Relaxed surfaces of V2AlO4 (Imma)

Miller indices refer to the conventional cell with roughly a = 5.8 Å, b = 11.8 Å, c = 8.2 Å. A slab's termination, or an adsorbate's site, needn't be the most stable one. Unless it was free, the lattice is the bulk crystal's, which may come from another functional.

A (121) slab (24 Al, 96 O and 48 V atoms), relaxed in r2SCAN with the first 68 atoms held:
168
Lattice="10.1963 0 0 -3.6198 15.0665 0 0 0 25.7958" pbc="T T F"
V 6.755 3.775 10.971
V 4.946 11.308 10.971
O 6.079 1.849 11.099
O 0.971 1.853 11.094
V 1.962 3.642 11.134
O 2.623 5.63 11.114
O 7.711 5.634 11.109
O -0.839 9.387 11.094
O 4.269 9.382 11.099
V 0.153 11.175 11.134
O 0.813 13.163 11.114
O 5.901 13.167 11.109
Al 4.411 1.476 11.546
Al 2.601 9.009 11.546
V 7.813 1.125 12.019
O 8.487 3.09 11.954
V -0.739 4.912 12.036
O 0.089 6.784 12.032
O 5.175 6.78 12.018
V 6.003 8.658 12.019
O 6.677 10.623 11.954
V -2.549 12.446 12.036
O -1.721 14.317 12.032
O 3.366 14.313 12.018
O 3.66 2.955 12.086
O 1.851 10.488 12.086
Al 1.019 0.731 12.457
Al -0.791 8.264 12.457
O 4.459 0.364 12.918
O 9.547 0.368 12.912
O 1.007 4.148 12.928
O 6.095 4.152 12.923
O 2.649 7.897 12.918
O 7.737 7.901 12.912
O -0.803 11.681 12.928
O 4.285 11.685 12.923
V 1.816 6.043 12.965
V 6.902 6.049 12.959
V 0.006 13.577 12.965
V 5.092 13.582 12.959
Al 4.424 3.776 13.437
Al 2.614 11.309 13.437
O 1.769 1.555 13.799
O -0.041 9.089 13.799
V 7.813 3.405 13.882
O 3.542 5.267 13.87
O 8.629 5.282 13.871
V 4.359 7.15 13.864
V 6.003 10.938 13.882
O 1.733 12.801 13.87
O 6.819 12.815 13.871
V 2.549 14.683 13.864
O 7.139 1.453 13.958
O 5.329 8.986 13.958
Al 1.006 3.043 14.334
Al -0.804 10.576 14.334
V 3.467 0.76 14.662
V 1.657 8.293 14.662
V 8.871 0.626 14.825
O 4.423 2.618 14.8
O 9.531 2.614 14.805
O 0.981 6.367 14.79
O 6.069 6.371 14.785
V 7.061 8.16 14.825
O 7.721 10.148 14.805
O 2.613 10.152 14.8
O -0.829 13.9 14.79
O 4.259 13.905 14.785
O -0.7 4.901 7.248
O -2.51 12.434 7.248
O 2.597 1.026 7.438
O 0.787 8.559 7.438
V 0.041 6.793 7.52
V -1.769 14.326 7.52
Al 8.029 4.629 8.073
Al 6.219 12.162 8.073
O 5.182 2.169 8.317
O 1.637 6.047 8.3
O 7.092 6.003 8.324
O 3.373 9.702 8.317
O 5.282 13.536 8.324
O -0.173 13.58 8.3
V 4.219 0.363 8.376
O 0.173 2.318 8.423
V 0.823 4.163 8.39
V 2.409 7.896 8.376
O -1.636 9.851 8.423
V -0.987 11.696 8.39
Al 4.328 3.456 9.023
Al 2.518 10.99 9.023
O 7.741 3.293 9.131
O 5.932 10.827 9.131
V 1.807 1.511 9.223
O 2.625 3.396 9.156
V -0.003 9.045 9.223
O 0.815 10.929 9.156
V 6.818 1.466 9.325
O -0.806 7.151 9.308
O 4.164 7.255 9.271
V 5.008 9 9.325
O -2.616 14.684 9.308
O 2.354 14.788 9.271
Al 7.675 6.82 9.738
Al 5.865 14.353 9.738
O 5.066 4.621 10.025
O 3.256 12.155 10.025
V 9.502 2.619 10.113
V 7.692 10.153 10.113
O 3.519 0.768 10.208
O 8.612 0.771 10.154
O 1.709 8.301 10.208
O 6.802 8.304 10.154
O 0.223 4.466 10.277
V 0.915 6.395 10.254
O -1.587 11.999 10.277
V -0.895 13.928 10.254
Al 4.274 6.105 10.601
Al 2.464 13.638 10.601
Al -0.675 5.933 15.283
Al -2.484 13.467 15.283
O 5.207 0.074 15.636
O 3.397 7.608 15.636
V 6.146 1.959 15.729
O 1.85 3.725 15.737
V 2.704 5.644 15.721
V 4.336 9.492 15.729
O 0.041 11.258 15.737
V 0.894 13.178 15.721
O 7.032 3.779 15.761
O -1.457 7.421 15.83
O 5.222 11.312 15.761
O -3.267 14.955 15.83
Al 6.188 5.243 16.169
Al 4.378 12.776 16.169
O 4.482 4.872 16.518
O 2.672 12.405 16.518
O 2.811 1.136 16.64
V 8.757 3.036 16.64
O 1.001 8.669 16.64
V 6.947 10.569 16.64
O 7.865 1.159 16.664
V 3.607 3.051 16.679
O -0.588 4.861 16.658
O 6.055 8.692 16.664
V 1.797 10.584 16.679
O -2.398 12.394 16.658
Al 1.099 1.081 16.79
Al -0.711 8.614 16.79
O 5.219 2.092 17.437
O 3.409 9.625 17.437
V 4.519 0.299 17.519
V 0.984 4.121 17.5
V 2.709 7.832 17.519
V -0.826 11.654 17.5
O 0.241 2.289 17.632
O 1.813 5.974 17.649
O 6.699 6.054 17.606
O -1.569 9.823 17.632
O 0.003 13.507 17.649
O 4.889 13.588 17.606
Al 5.745 7.428 17.778
Al 3.935 14.961 17.778
V 3.527 5.289 18.148
V 1.717 12.822 18.148
O 2.722 3.615 18.398
O 0.912 11.149 18.398
O 4.25 7.119 18.572
O 2.44 14.653 18.572

A (013) slab (32 Al, 128 O and 64 V atoms, net moment 3.5 μB), relaxed in r2SCAN with the first 94 atoms held:
224
Lattice="5.7903 0 0 0 35.9956 0 0 0 25.4418" pbc="T T F"
O 2.895 8.114 10.674
Al 0 12.648 10.686
O 0 26.112 10.674
Al 2.895 30.646 10.686
V 2.895 17.228 10.844
V 0 35.226 10.844
V 1.448 6.701 11.02
V 4.343 6.701 11.02
O 1.472 15.702 11.026
O 4.318 15.702 11.026
V 1.448 24.699 11.02
V 4.343 24.699 11.02
O 1.423 33.699 11.026
O 4.367 33.699 11.026
O 0 5.218 11.19
O 2.895 23.216 11.19
Al 2.895 0.807 11.341
Al 0 18.804 11.341
Al 0 9.756 11.396
V 2.895 14.251 11.375
Al 2.895 27.754 11.396
V 0 32.249 11.375
O 2.895 5.302 11.541
O 0 23.3 11.541
V 1.448 3.837 11.707
V 4.343 3.837 11.707
O 1.426 12.885 11.701
O 4.364 12.885 11.701
V 1.448 21.835 11.707
V 4.343 21.835 11.707
O 1.469 30.882 11.701
O 4.322 30.882 11.701
V 2.895 11.469 11.844
V 0 29.467 11.844
O 0 2.429 12.037
Al 0 15.905 12.02
O 2.895 20.427 12.037
Al 2.895 33.903 12.02
O 2.895 2.432 12.051
O 0 20.43 12.051
O 1.472 10.026 12.375
O 4.318 10.026 12.375
O 1.423 28.024 12.375
O 4.367 28.024 12.375
O 0 17.571 12.575
O 2.895 35.569 12.575
V 2.895 8.575 12.721
V 0 26.573 12.721
O 2.895 17.641 12.867
O 0 35.638 12.867
O 1.426 7.209 13.05
O 4.364 7.209 13.05
O 1.469 25.207 13.05
O 4.322 25.207 13.05
Al 0 1.302 13.407
O 0 14.765 13.395
O 2.895 14.768 13.408
Al 2.895 19.3 13.407
O 0 32.766 13.408
O 2.895 32.763 13.395
V 2.895 5.882 13.565
V 0 23.88 13.565
O 1.472 4.355 13.746
O 4.318 4.355 13.746
V 1.448 13.352 13.741
V 4.343 13.352 13.741
O 1.423 22.353 13.746
O 4.367 22.353 13.746
V 1.448 31.35 13.741
V 4.343 31.35 13.741
O 2.895 11.87 13.911
O 0 29.868 13.911
V 2.895 2.905 14.095
Al 0 7.458 14.062
Al 2.895 16.407 14.116
V 0 20.903 14.095
Al 2.895 25.456 14.062
Al 0 34.405 14.116
O 0 11.954 14.261
O 2.895 29.952 14.261
O 1.426 1.538 14.422
O 4.364 1.538 14.422
V 1.448 10.489 14.427
V 4.343 10.489 14.427
O 1.469 19.536 14.422
O 4.322 19.536 14.422
V 1.448 28.487 14.427
V 4.343 28.487 14.427
V 2.895 0.122 14.564
V 0 18.12 14.564
Al 0 4.559 14.741
Al 2.895 22.557 14.741
O 2.895 9.08 14.758
O 0 27.078 14.758
O 0 22.292 7.441
O 2.895 4.358 7.452
V 2.895 31.201 7.489
O 1.47 29.992 7.642
O 4.32 29.992 7.642
O 1.41 11.797 7.713
O 4.38 11.797 7.713
O 0 1.271 8.037
O 2.895 1.428 7.964
O 0 19.346 7.993
O 2.895 19.156 8.06
V 0 10.859 8.174
V 2.895 28.567 8.17
Al 2.895 5.803 8.288
Al 0 23.727 8.295
V 1.494 0.13 8.394
V 4.296 0.13 8.394
O 1.356 9.145 8.401
O 4.434 9.145 8.401
O 0 16.524 8.37
V 1.395 18.019 8.414
V 4.396 18.019 8.414
O 1.502 27.065 8.369
O 4.289 27.065 8.369
O 2.895 34.658 8.453
Al 2.895 3.051 8.595
Al 2.895 12.155 8.586
Al 0 20.983 8.589
Al 0 30.233 8.59
V 0 7.887 8.736
V 2.895 25.795 8.741
O 2.895 16.568 8.803
O 0 34.624 8.761
O 1.397 6.366 8.895
O 4.393 6.366 8.895
O 1.485 24.304 8.91
O 4.305 24.304 8.91
V 1.547 33.308 9.005
V 4.244 33.308 9.005
V 1.353 15.185 9.064
V 4.438 15.185 9.064
V 0 4.789 9.167
V 2.895 22.759 9.173
Al 2.895 9.309 9.3
O 2.895 13.824 9.253
Al 0 27.292 9.293
O 0 31.903 9.266
O 0 13.81 9.396
O 2.895 31.835 9.384
O 1.447 3.352 9.641
O 4.344 3.352 9.641
O 1.449 21.329 9.634
O 4.341 21.329 9.634
O 0 28.981 9.834
O 2.895 10.966 9.894
V 0 1.939 9.982
V 2.895 19.905 9.983
O 0 10.986 10.126
O 2.895 28.991 10.147
O 1.464 0.557 10.355
O 4.326 0.557 10.355
O 1.423 18.533 10.35
O 4.367 18.533 10.35
O 0 8.118 10.713
O 2.895 26.116 10.712
O 0 9.082 14.74
O 2.895 27.084 14.74
O 1.427 16.714 15.085
O 4.364 16.714 15.085
O 1.472 34.693 15.081
O 4.318 34.693 15.081
O 0 6.219 15.298
O 2.895 24.222 15.318
V 0 15.265 15.469
O 0 24.266 15.546
V 2.895 33.236 15.467
O 2.895 6.269 15.595
O 1.484 13.915 15.805
O 4.307 13.915 15.805
O 1.414 31.875 15.804
O 4.376 31.875 15.804
O 2.895 21.388 16.036
O 0 3.362 16.056
O 2.895 3.322 16.179
Al 2.895 7.937 16.164
V 0 12.589 16.208
O 0 21.368 16.201
Al 0 25.911 16.154
V 2.895 30.551 16.225
V 1.38 1.881 16.434
V 4.41 1.881 16.434
V 1.545 20.009 16.385
V 4.246 20.009 16.385
O 1.372 10.993 16.511
O 4.419 10.993 16.511
O 1.533 28.93 16.528
O 4.257 28.93 16.528
O 2.895 0.532 16.686
V 0 9.426 16.711
O 0 18.612 16.652
V 2.895 27.341 16.707
Al 2.895 5.006 16.828
Al 0 23.054 16.84
Al 2.895 14.24 16.897
Al 0 32.168 16.894
O 0 0.565 17.036
O 1.429 8.174 17.125
O 4.361 8.174 17.125
Al 2.895 11.499 17.12
V 1.505 17.175 17.062
V 4.286 17.175 17.062
O 2.895 18.689 17.089
O 1.529 26.111 17.056
O 4.261 26.111 17.056
Al 0 29.424 17.133
V 1.395 35.063 17.074
V 4.395 35.063 17.074
V 0 6.771 17.245
V 2.895 24.365 17.273
O 0 16.002 17.375
O 2.895 33.895 17.401
O 2.895 15.859 17.501
O 0 33.774 17.531
O 1.48 23.422 17.718
O 4.31 23.422 17.718
O 1.421 5.257 17.774
O 4.369 5.257 17.774
V 0 4.072 17.916
O 2.895 12.914 18.012
O 0 30.846 18.009

A (011) slab (16 Al, 64 O and 32 V atoms, net moment 0.6 μB), relaxed in r2SCAN with the first 46 atoms held:
112
Lattice="5.7903 0 0 0 14.3727 0 0 0 28.2169" pbc="T T F"
V 1.448 0.101 11.56
V 4.343 0.101 11.56
V 1.448 7.287 11.56
V 4.343 7.287 11.56
Al 2.895 4.344 12.369
O 0 6.109 12.399
O 2.895 6.117 12.41
Al 0 11.53 12.369
O 0 13.303 12.41
O 2.895 13.295 12.399
V 0 2.697 12.506
V 2.895 9.883 12.506
O 1.423 1.352 13.251
O 4.367 1.352 13.251
O 1.472 8.539 13.251
O 4.318 8.539 13.251
O 2.895 3.669 13.978
O 0 10.855 13.978
V 0 0.142 14.124
Al 2.895 1.917 14.095
Al 0 5.584 14.093
V 2.895 7.329 14.124
Al 0 9.104 14.095
Al 2.895 12.77 14.093
O 0 3.844 14.221
O 2.895 11.031 14.221
O 1.426 6.187 14.943
O 4.364 6.187 14.943
O 1.469 13.374 14.943
O 4.322 13.374 14.943
V 2.895 4.931 15.611
V 0 12.117 15.611
O 0 1.391 15.81
O 2.895 1.383 15.799
Al 0 3.176 15.845
O 0 8.569 15.799
O 2.895 8.577 15.81
Al 2.895 10.362 15.845
O 1.472 3.796 16.649
O 4.318 3.796 16.649
O 1.423 10.982 16.649
O 4.367 10.982 16.649
V 1.448 0.206 16.654
V 4.343 0.206 16.654
V 1.448 7.392 16.654
V 4.343 7.392 16.654
V 2.895 2.7 7.395
O 2.895 6.161 7.406
O 0 13.348 7.47
Al 0 0.634 7.667
Al 2.895 7.841 7.656
O 1.513 1.399 7.887
O 4.277 1.399 7.887
O 1.424 8.522 8.142
O 4.366 8.522 8.142
V 0 7.327 8.844
V 2.895 14.361 8.825
O 2.895 3.764 9.001
Al 2.895 5.522 9.027
Al 0 12.575 9.032
O 0 3.582 9.134
O 0 10.836 9.109
O 2.895 10.809 9.176
V 1.473 2.52 9.835
V 4.317 2.52 9.835
O 1.414 6.115 9.821
O 4.376 6.115 9.821
V 1.447 9.731 9.768
V 4.343 9.731 9.768
O 1.451 13.257 9.848
O 4.339 13.257 9.848
O 2.895 1.157 10.511
O 0 8.407 10.557
V 0 4.87 10.693
V 2.895 12.073 10.722
O 0 1.393 10.794
O 2.895 8.607 10.813
O 1.477 3.725 11.514
O 4.314 3.725 11.514
O 1.431 10.903 11.523
O 4.36 10.903 11.523
O 2.895 6.093 17.427
O 0 13.263 17.398
V 2.895 2.586 17.543
V 0 9.778 17.499
O 2.895 13.44 17.638
O 0 6.319 17.731
O 1.467 8.639 18.347
O 4.324 8.639 18.347
O 1.434 1.421 18.355
O 4.356 1.421 18.355
V 1.438 4.949 18.356
V 4.352 4.949 18.356
V 1.431 12.138 18.416
V 4.36 12.138 18.416
O 0 11.04 19.046
O 2.895 3.897 19.11
O 2.895 11.056 19.072
Al 0 2.002 19.203
O 0 3.747 19.213
Al 2.895 9.341 19.185
V 2.895 0.273 19.26
V 0 7.601 19.307
O 1.485 13.395 19.984
O 4.305 13.395 19.984
O 1.379 6.19 20.237
O 4.412 6.19 20.237
Al 2.895 6.924 20.505
Al 0 14.034 20.492
V 0 4.901 20.739
O 2.895 8.577 20.744
O 0 1.333 20.803

A (130) slab (32 Al, 128 O and 64 V atoms), relaxed in r2SCAN with the first 76 atoms held:
224
Lattice="8.3926 0 0 0 20.9257 0 0 0 27.5198" pbc="T T F"
O 1.948 0.923 11.743
V 4.011 0.884 11.685
V 8.207 11.347 11.685
O 6.144 11.386 11.743
O 6.114 0.935 11.761
O 1.918 11.398 11.761
O 0.006 2.957 12.131
Al 7.356 8.153 12.123
O 4.202 13.42 12.131
Al 3.16 18.616 12.123
O 4.191 2.916 12.159
V 6.294 2.953 12.168
V 2.098 13.415 12.168
O 8.387 13.379 12.159
V 0.007 4.97 12.576
O 2.105 4.954 12.552
O 6.301 4.961 12.562
O 2.105 15.424 12.562
V 4.204 15.433 12.576
O 6.301 15.417 12.552
O 4.19 6.938 12.947
O 0.006 6.973 12.924
O 4.202 17.436 12.924
O 8.387 17.401 12.947
Al 1.021 1.754 12.981
V 2.098 6.967 12.953
Al 5.217 12.217 12.981
V 6.294 17.43 12.953
V 4.382 8.943 13.299
V 0.185 19.406 13.299
O 2.279 8.995 13.375
O 6.445 8.983 13.357
O 2.248 19.446 13.357
O 6.475 19.457 13.375
O 4.191 0.554 13.746
Al 5.233 5.75 13.737
O 8.387 11.017 13.746
Al 1.036 16.213 13.737
O 0.006 0.513 13.773
V 6.294 0.549 13.783
V 2.098 11.012 13.783
O 4.202 10.976 13.773
O 2.091 2.551 14.167
V 4.189 2.567 14.191
O 6.287 2.558 14.177
O 2.091 13.021 14.177
O 6.288 13.014 14.167
V 8.385 13.03 14.191
O 4.19 4.57 14.538
O 8.387 15.033 14.538
O 0.006 4.535 14.562
V 2.098 4.564 14.567
Al 7.372 9.814 14.595
O 4.202 14.997 14.562
V 6.294 15.027 14.567
Al 3.176 20.277 14.595
V 8.207 6.54 14.913
V 4.011 17.003 14.913
O 1.918 6.591 14.989
O 6.144 6.579 14.972
O 1.948 17.042 14.972
O 6.114 17.054 14.989
Al 7.356 3.347 15.351
V 2.098 8.609 15.397
O 4.202 8.614 15.36
O 8.387 8.573 15.387
Al 3.16 13.81 15.351
O 4.191 19.036 15.387
O 0.006 19.076 15.36
V 6.294 19.072 15.397
O 2.105 0.148 15.781
V 0.007 0.164 15.805
O 6.301 0.154 15.791
O 2.105 10.617 15.791
V 4.204 10.627 15.805
O 6.301 10.611 15.781
O 4.102 10.312 7.234
O 8.298 20.775 7.234
Al 1.362 4.258 7.392
Al 5.559 14.721 7.392
O 1.892 2.479 7.613
O 6.088 12.942 7.613
V 0.012 1.637 7.68
V 4.208 12.1 7.68
O 6.501 1.942 7.815
O 2.305 12.405 7.815
O 4.284 3.737 8.148
O 8.214 3.793 8.137
O 0.088 14.2 8.148
O 4.018 14.256 8.137
V 6.22 3.792 8.235
V 2.024 14.255 8.235
O 1.946 5.636 8.42
Al 3.454 9.253 8.386
O 6.142 16.099 8.42
Al 7.65 19.716 8.386
O 6.037 5.762 8.537
O 1.84 16.225 8.537
V 3.985 5.666 8.561
V 8.181 16.129 8.561
Al 3.178 2.544 8.833
O 4.157 7.744 8.849
Al 7.375 13.006 8.833
O 8.353 18.207 8.849
V 6.311 7.699 9.048
O 8.331 7.754 8.965
V 2.115 18.162 9.048
O 4.134 18.217 8.965
O 2.044 9.758 9.269
O 6.24 20.221 9.269
O 6.295 9.674 9.352
V 8.317 9.667 9.427
O 2.099 20.137 9.352
V 4.12 20.13 9.427
O 4.148 1.247 9.577
O 8.344 11.709 9.577
O 0.045 1.285 9.654
V 6.295 1.321 9.71
Al 1.012 6.535 9.66
O 4.242 11.748 9.654
V 2.098 11.784 9.71
Al 5.208 16.997 9.66
V 0.2 3.329 10.13
O 2.255 3.326 10.149
V 4.396 13.792 10.13
O 6.451 13.789 10.149
O 6.498 3.357 10.172
O 2.302 13.82 10.172
Al 1.09 0.095 10.484
O 0.015 5.341 10.549
Al 5.286 10.558 10.484
O 4.211 15.804 10.549
O 4.198 5.369 10.564
V 6.307 5.391 10.551
O 0.001 15.832 10.564
V 2.11 15.854 10.551
O 2.078 7.345 10.887
O 6.275 17.808 10.887
V 4.157 7.376 10.957
O 6.247 7.368 10.996
O 2.051 17.83 10.996
V 8.354 17.839 10.957
V 2.091 9.374 11.326
O 4.178 9.398 11.268
V 6.288 19.837 11.326
O 8.375 19.861 11.268
Al 3.177 4.156 11.387
O 0.011 9.343 11.353
Al 7.373 14.619 11.387
O 4.207 19.806 11.353
O 0.019 2.161 16.131
O 4.215 12.624 16.131
O 4.197 2.135 16.201
V 2.1 2.181 16.158
Al 5.214 7.418 16.178
O 0 12.597 16.201
V 6.296 12.644 16.158
Al 1.018 17.881 16.178
V 4.385 4.159 16.526
V 0.189 14.622 16.526
O 2.281 4.195 16.621
O 6.456 4.169 16.612
O 2.26 14.632 16.612
O 6.478 14.658 16.621
Al 5.219 0.898 16.925
O 4.198 6.182 16.949
Al 1.023 11.361 16.925
O 0.001 16.644 16.949
V 2.099 6.249 17.035
O 8.381 6.238 16.999
O 4.185 16.701 16.999
V 6.295 16.712 17.035
O 6.305 8.217 17.332
O 2.109 18.68 17.332
V 0.005 8.205 17.44
O 2.094 8.24 17.42
V 4.202 18.668 17.44
O 6.291 18.702 17.42
V 6.234 10.195 17.793
O 8.349 10.226 17.768
V 2.038 20.658 17.793
O 4.153 20.689 17.768
Al 7.349 5.047 17.891
O 4.128 10.26 17.855
Al 3.153 15.51 17.891
O 8.325 20.723 17.855
V 8.13 1.857 18.063
V 3.934 12.32 18.063
O 1.848 1.799 18.18
O 6.087 1.752 18.222
O 1.89 12.215 18.222
O 6.044 12.262 18.18
O 8.344 3.762 18.605
V 1.952 3.875 18.616
O 4.147 14.225 18.605
V 6.148 14.337 18.616
O 4.175 3.87 18.654
Al 3.137 9.002 18.69
O 8.371 14.333 18.654
Al 7.334 19.465 18.69
O 2.322 5.718 18.946
V 4.225 5.961 18.927
O 6.519 16.181 18.946
V 0.028 16.423 18.927
O 6.224 5.882 18.986
O 2.027 16.344 18.986
Al 4.876 2.428 19.235
Al 0.679 12.891 19.235
O 4.26 7.805 19.333
V 6.306 7.874 19.264
O 0.063 18.268 19.333
V 2.11 18.337 19.264
O 8.31 7.961 19.364
O 4.114 18.424 19.364
V 0.292 9.77 19.703
V 4.489 20.233 19.703
O 6.484 9.768 19.817
O 2.288 20.231 19.817
O 2.073 9.71 19.863
O 6.269 20.173 19.863
V 2.194 1.224 20.001
V 6.391 11.687 20.001
O 4.154 1.297 20.289
O 8.35 11.76 20.289

A (101) slab (24 Al, 96 O and 48 V atoms), relaxed in r2SCAN with the first 60 atoms held:
168
Lattice="10.1963 0 0 0 11.6679 0 0 0 28.8581" pbc="T T F"
V 6.003 1.459 12.046
V 6.003 4.403 12.046
V 0.905 7.293 12.046
V 0.905 10.237 12.046
Al 9.405 1.431 12.634
Al 9.392 4.409 12.626
Al 4.307 7.265 12.634
Al 4.294 10.243 12.626
O 0.089 0.016 13.242
O 5.175 0.004 13.234
O 2.649 1.438 13.223
O 7.737 1.438 13.217
O 10.156 2.919 13.152
O 0.077 5.838 13.234
O 5.187 5.85 13.242
O 2.639 7.272 13.217
O 7.747 7.272 13.223
O 5.058 8.753 13.152
O 5.329 2.94 13.34
O 2.613 4.375 13.255
O 7.721 4.375 13.261
O 0.231 8.774 13.34
O 2.623 10.209 13.261
O 7.711 10.209 13.255
V 1.657 2.848 14.324
V 6.755 8.682 14.324
V 1.816 0.033 14.433
V 6.902 0.033 14.425
V 4.359 1.459 14.429
V 4.359 4.403 14.429
V 1.804 5.867 14.425
V 6.914 5.867 14.433
V 9.457 7.293 14.429
V 9.457 10.237 14.429
V 7.061 2.848 14.534
V 1.962 8.682 14.534
O 3.388 2.94 15.518
O 8.487 8.774 15.518
O 3.542 0.004 15.624
O 8.629 0.016 15.617
O 0.981 1.438 15.641
O 6.069 1.438 15.635
O 0.997 4.375 15.597
O 6.105 4.375 15.604
O 3.531 5.85 15.617
O 8.641 5.838 15.624
O 0.971 7.272 15.635
O 6.079 7.272 15.641
O 1.007 10.209 15.604
O 6.095 10.209 15.597
O 8.759 2.919 15.706
O 3.66 8.753 15.706
Al 9.509 1.431 16.224
Al 9.522 4.409 16.232
Al 4.411 7.265 16.224
Al 4.424 10.243 16.232
V 2.715 1.459 16.812
V 2.715 4.403 16.812
V 7.813 7.293 16.812
V 7.813 10.237 16.812
V 9.489 1.645 7.464
V 4.391 7.479 7.464
O 3.542 2.894 8.119
O 8.64 8.728 8.119
O 8.638 0.113 8.311
Al 2.752 1.392 8.254
O 3.54 5.947 8.311
Al 7.85 7.226 8.254
O 1.041 1.451 8.393
O 6.139 7.285 8.393
O 8.617 2.923 8.53
O 8.651 5.76 8.462
O 3.519 8.757 8.53
O 3.552 11.594 8.462
O 6.024 1.388 8.586
O 0.926 7.222 8.586
O 1.139 4.319 8.705
Al 2.87 4.392 8.731
O 6.029 4.366 8.711
O 0.931 10.2 8.711
O 6.237 10.153 8.705
Al 7.969 10.226 8.731
V 5.197 2.808 9.433
V 0.099 8.642 9.433
V 0.096 0.066 9.623
V 7.759 4.318 9.568
V 0.106 5.796 9.575
V 5.194 5.9 9.623
V 2.661 10.152 9.568
V 5.204 11.63 9.575
V 7.701 1.482 9.709
V 0.157 2.894 9.732
V 2.603 7.316 9.709
V 5.255 8.728 9.732
O 3.942 4.388 10.4
O 9.04 10.221 10.4
O 4.294 1.474 10.748
O 9.392 7.308 10.748
O 6.736 2.932 10.803
O 9.417 4.372 10.83
O 6.926 5.8 10.799
O 1.638 8.766 10.803
O 4.319 10.206 10.83
O 1.828 11.634 10.799
O 9.436 1.415 10.871
O 1.853 2.844 10.917
O 1.686 5.822 10.892
O 4.338 7.249 10.871
O 6.951 8.678 10.917
O 6.784 11.656 10.892
Al 2.659 1.382 11.464
Al 2.512 4.375 11.505
Al 7.758 7.216 11.464
Al 7.61 10.209 11.505
Al 6.09 1.444 17.395
Al 6.083 4.422 17.374
Al 0.992 7.277 17.395
Al 0.985 10.256 17.374
O 6.921 0.015 18.033
O 9.515 1.416 17.986
O 6.819 2.935 18.027
O 9.536 4.387 17.995
O 1.822 5.849 18.033
O 6.978 5.815 18.032
O 4.416 7.25 17.986
O 1.721 8.769 18.027
O 4.438 10.221 17.995
O 1.88 11.649 18.032
O 4.459 1.48 18.087
O 1.989 2.923 18.067
O 4.443 4.392 18.067
O 9.557 7.313 18.087
O 7.087 8.757 18.067
O 9.541 10.226 18.067
V 8.642 2.889 19.103
V 3.544 8.723 19.103
V 8.675 0.053 19.228
V 1.022 1.472 19.236
V 1.006 4.333 19.191
V 8.685 5.822 19.239
V 3.577 5.887 19.228
V 6.12 7.306 19.236
V 6.104 10.167 19.191
V 3.586 11.655 19.239
V 3.578 2.851 19.384
V 8.676 8.685 19.384
O 2.722 4.391 20.121
O 7.82 10.225 20.121
O 2.744 1.453 20.283
O 7.808 1.471 20.32
O 0.129 2.981 20.338
O 2.71 7.305 20.32
O 7.842 7.287 20.283
O 5.227 8.815 20.338
O 0.174 0.04 20.351
O 5.272 5.874 20.351
Al 6.136 1.417 20.536
O 7.81 4.327 20.496
Al 6.093 4.421 20.519
Al 1.038 7.251 20.536
O 2.712 10.161 20.496
Al 0.995 10.255 20.519
O 0.184 5.772 20.562
O 5.282 11.606 20.562
O 5.299 2.905 20.724
O 0.2 8.739 20.724
V 9.506 4.257 21.499
V 4.408 10.091 21.499
